Relaxed surfaces of MgMnO3 (R-3)

Miller indices refer to the conventional cell with roughly a = 4.9 Å, c = 13.7 Å. A slab's termination, or an adsorbate's site, needn't be the most stable one. Unless it was free, the lattice is the bulk crystal's, which may come from another functional.

A (01-12) slab (6 Mg, 6 Mn and 18 O atoms, net moment 18 μB), relaxed in r2SCAN+rVV10+U:
30
Lattice="4.9319 0 0 0 5.3723 0 0 0 23.9249" pbc="T T F"
O 4.274 3.026 7.212
O 3.346 0.474 7.353
Mg 2.565 3.906 7.589
Mn 4.844 1.448 7.777
O 1.009 5.251 8.196
O 1.515 2.349 8.33
Mn 2.445 0.828 8.97
Mg 0.038 3.767 9.102
O 4.091 1.729 9.404
O 3.14 4.494 9.537
O 1.784 0.845 10.765
O 0.839 3.615 10.938
Mg 0.013 1.641 11.208
Mn 2.466 4.511 11.293
O 3.44 3.008 11.914
O 3.958 0.1 12.011
Mn 0 3.97 12.632
Mg 2.453 1.467 12.717
O 1.627 4.865 12.987
O 0.682 2.263 13.16
O 4.258 3.987 14.388
O 3.307 1.38 14.521
Mg 2.428 4.714 14.823
Mn 0.021 2.281 14.955
O 0.951 0.76 15.594
O 1.457 3.23 15.729
Mn 2.554 1.661 16.148
Mg 4.833 4.575 16.336
O 4.051 2.635 16.572
O 3.124 0.082 16.713

A (01-12) slab (10 Mg, 10 Mn and 30 O atoms, net moment 30 μB), relaxed in r2SCAN+rVV10+U with the first 20 atoms held:
50
Lattice="4.9319 0 0 0 5.3723 0 0 0 31.1687" pbc="T T F"
O 3.962 0.095 12.009
Mn 0 3.965 12.63
Mg 2.466 1.477 12.753
O 1.63 4.861 12.98
O 0.661 2.246 13.143
O 4.271 3.971 14.404
O 3.302 1.356 14.567
Mg 2.466 4.74 14.793
Mn 0 2.252 14.917
O 0.97 0.749 15.538
O 1.496 3.204 15.631
Mn 2.466 1.701 16.252
Mg 0 4.585 16.375
O 4.096 2.597 16.601
O 3.127 5.354 16.765
O 1.805 1.707 18.026
O 0.836 4.464 18.189
Mg 0 2.476 18.415
Mn 2.466 5.36 18.539
O 3.436 3.858 19.16
O 4.275 3.027 7.211
O 3.347 0.475 7.351
Mg 2.566 3.907 7.588
Mn 4.844 1.448 7.775
O 1.01 5.252 8.196
O 1.516 2.35 8.331
Mn 2.447 0.829 8.97
Mg 0.038 3.767 9.1
O 4.092 1.729 9.402
O 3.141 4.495 9.535
O 1.791 0.848 10.765
O 0.837 3.616 10.938
Mg 0.015 1.635 11.203
Mn 2.467 4.515 11.291
O 3.437 3.009 11.918
O 3.961 0.944 19.251
Mn 4.931 4.81 19.877
Mg 2.451 2.318 19.965
O 1.629 0.337 20.23
O 0.675 3.105 20.403
O 4.257 4.831 21.633
O 3.306 2.224 21.766
Mg 2.428 0.186 22.069
Mn 0.019 3.124 22.199
O 0.95 1.603 22.838
O 1.456 4.074 22.973
Mn 2.554 2.505 23.393
Mg 4.832 0.046 23.581
O 4.051 3.478 23.818
O 3.123 0.926 23.958
